Relaxed structures: Im-3m Fe(110) on P63mc CdSe(11-20)

9 cells of Fe(110) on 1 of CdSe(11-20), with [1-12] along [0001]; the film is strained by +1.1% and +0.8% in the plane and −1.0% along its normal. The learned potential PET-MAD placed the film on the substrate, for up to three pairs of terminations. DFT then relaxed up to 6 Å on each side of the interface, with the rest of the substrate held and the rest of the film rigid, and the same atoms of each slab alone.

The interface (22 Cd, 54 Fe and 22 Se atoms), relaxed in r2SCAN+rVV10:
98
Lattice="7.0487 0 0 0 7.4971 0 0 0 48" pbc="T T F"
Se 0.739 2.359 7.025
Se 4.264 5.131 7.026
Cd 3.142 2.926 7.722
Cd 6.669 4.565 7.72
Cd 7.027 1.241 9.267
Cd 3.5 6.252 9.266
Se 4.348 1.275 9.361
Se 0.823 6.218 9.36
Se 0.837 2.482 11.475
Cd 3.493 2.511 11.541
Se 4.361 5.013 11.476
Cd 7.017 4.984 11.542
Se 4.394 1.25 13.662
Cd 7.047 1.25 13.662
Se 0.87 6.248 13.662
Cd 3.523 6.248 13.662
Se 0.87 2.499 15.826
Cd 3.523 2.499 15.826
Se 4.394 4.998 15.826
Cd 7.047 4.998 15.826
Se 4.394 1.25 17.99
Cd 7.047 1.25 17.99
Se 0.87 6.248 17.99
Cd 3.523 6.248 17.99
Se 0.87 2.499 20.154
Cd 3.523 2.499 20.154
Se 4.394 4.998 20.154
Cd 7.047 4.998 20.154
Se 4.394 1.25 22.319
Cd 7.047 1.25 22.319
Se 0.87 6.248 22.319
Cd 3.523 6.248 22.319
Cd 3.523 2.606 24.405
Cd 7.034 4.892 24.394
Se 0.903 2.416 24.527
Se 4.395 5.069 24.509
Se 4.586 1.311 26.449
Se 0.831 6.029 26.598
Cd 3.44 6.429 26.59
Cd 0.176 1.09 26.744
Cd 4.543 2.522 28.752
Cd 7.014 4.777 28.756
Se 1.553 1.565 29.071
Se 4.031 5.745 29.096
Fe 2.888 7.334 30.838
Fe 0.452 0.573 30.95
Fe 0.537 3.147 30.88
Fe 5.268 4.044 30.871
Fe 2.823 4.806 30.947
Fe 5.34 6.599 30.948
Fe 2.918 2.331 30.986
Fe 5.241 1.569 31.11
Fe 0.557 5.634 31.155
Fe 1.723 1.481 32.941
Fe 4.079 5.66 32.923
Fe 4.06 0.645 32.979
Fe 6.452 2.325 32.987
Fe 4.087 3.163 32.959
Fe 1.718 3.984 32.966
Fe 6.405 4.808 32.99
Fe 1.758 6.499 32.996
Fe 6.429 7.32 32.998
Fe 0.569 0.648 34.972
Fe 5.258 1.478 34.971
Fe 2.907 2.317 34.957
Fe 0.562 3.15 34.978
Fe 5.255 3.976 34.974
Fe 2.914 4.816 34.954
Fe 0.559 5.647 34.976
Fe 5.248 6.476 34.968
Fe 2.912 7.317 34.978
Fe 4.086 0.647 36.967
Fe 1.737 1.48 36.967
Fe 6.436 2.313 36.967
Fe 4.086 3.146 36.967
Fe 1.737 3.979 36.967
Fe 6.436 4.812 36.967
Fe 4.086 5.645 36.967
Fe 1.737 6.478 36.967
Fe 6.436 7.311 36.967
Fe 0.562 0.647 38.965
Fe 5.261 1.48 38.965
Fe 2.911 2.313 38.965
Fe 0.562 3.146 38.965
Fe 5.261 3.979 38.965
Fe 2.911 4.812 38.965
Fe 0.562 5.645 38.965
Fe 5.261 6.478 38.965
Fe 2.911 7.311 38.965
Fe 4.086 0.647 40.963
Fe 1.737 1.48 40.963
Fe 6.436 2.313 40.963
Fe 4.086 3.146 40.963
Fe 1.737 3.979 40.963
Fe 6.436 4.812 40.963
Fe 4.086 5.645 40.963
Fe 1.737 6.478 40.963
Fe 6.436 7.311 40.963

The slab of P63mc CdSe(11-20) alone (22 Cd and 22 Se atoms), relaxed in r2SCAN+rVV10:
44
Lattice="7.0487 0 0 0 7.4971 0 0 0 35.84" pbc="T T F"
Se 0.739 2.359 6.954
Se 4.264 5.131 6.955
Cd 6.669 4.565 7.649
Cd 3.142 2.926 7.651
Cd 7.027 1.241 9.196
Cd 3.5 6.252 9.195
Se 4.348 1.275 9.29
Se 0.823 6.218 9.289
Se 0.837 2.482 11.404
Se 4.361 5.013 11.405
Cd 3.493 2.511 11.47
Cd 7.017 4.984 11.471
Se 4.394 1.25 13.591
Cd 7.047 1.25 13.591
Se 0.87 6.248 13.591
Cd 3.523 6.248 13.591
Se 0.87 2.499 15.755
Cd 3.523 2.499 15.755
Se 4.394 4.998 15.755
Cd 7.047 4.998 15.755
Se 4.394 1.25 17.919
Cd 7.047 1.25 17.919
Se 0.87 6.248 17.919
Cd 3.523 6.248 17.919
Se 0.87 2.499 20.083
Cd 3.523 2.499 20.083
Se 4.394 4.998 20.083
Cd 7.047 4.998 20.083
Se 4.394 1.25 22.248
Cd 7.047 1.25 22.248
Se 0.87 6.248 22.248
Cd 3.523 6.248 22.248
Se 0.839 2.485 24.433
Cd 3.494 2.513 24.367
Se 4.363 5.015 24.434
Cd 7.018 4.985 24.368
Se 4.355 1.275 26.546
Se 0.829 6.225 26.547
Cd 7.031 1.246 26.646
Cd 3.504 6.254 26.646
Cd 3.151 2.937 28.176
Cd 6.673 4.566 28.182
Se 0.751 2.368 28.883
Se 4.272 5.136 28.886

The strained slab of Im-3m Fe(110) alone (54 Fe atoms), relaxed in r2SCAN+rVV10:
54
Lattice="7.0487 0 0 0 7.4971 0 0 0 23.04" pbc="T T F"
Fe 0.627 0.602 6.538
Fe 5.327 1.435 6.538
Fe 2.977 2.268 6.538
Fe 0.627 3.102 6.538
Fe 5.327 3.934 6.538
Fe 2.977 4.768 6.538
Fe 0.627 5.601 6.538
Fe 5.327 6.434 6.538
Fe 2.977 7.266 6.538
Fe 4.152 0.602 8.513
Fe 1.802 1.435 8.513
Fe 6.501 2.268 8.513
Fe 4.152 3.102 8.513
Fe 1.802 3.934 8.513
Fe 6.501 4.768 8.513
Fe 4.152 5.601 8.513
Fe 1.802 6.434 8.513
Fe 6.501 7.266 8.513
Fe 0.627 0.603 10.517
Fe 5.326 1.435 10.517
Fe 2.977 2.269 10.517
Fe 0.627 3.102 10.517
Fe 5.326 3.935 10.517
Fe 2.977 4.768 10.517
Fe 0.627 5.601 10.517
Fe 5.326 6.434 10.517
Fe 2.977 7.267 10.517
Fe 4.152 0.603 12.519
Fe 1.802 1.435 12.519
Fe 6.501 2.269 12.519
Fe 4.152 3.102 12.519
Fe 1.802 3.935 12.519
Fe 6.501 4.768 12.519
Fe 4.152 5.601 12.519
Fe 1.802 6.434 12.519
Fe 6.501 7.267 12.519
Fe 0.627 0.603 14.517
Fe 5.326 1.435 14.517
Fe 2.977 2.269 14.517
Fe 0.627 3.102 14.517
Fe 5.326 3.935 14.517
Fe 2.977 4.768 14.517
Fe 0.627 5.601 14.517
Fe 5.326 6.434 14.517
Fe 2.977 7.267 14.517
Fe 4.152 0.603 16.515
Fe 1.802 1.435 16.515
Fe 6.501 2.269 16.515
Fe 4.152 3.102 16.515
Fe 1.802 3.935 16.515
Fe 6.501 4.768 16.515
Fe 4.152 5.601 16.515
Fe 1.802 6.434 16.515
Fe 6.501 7.267 16.515
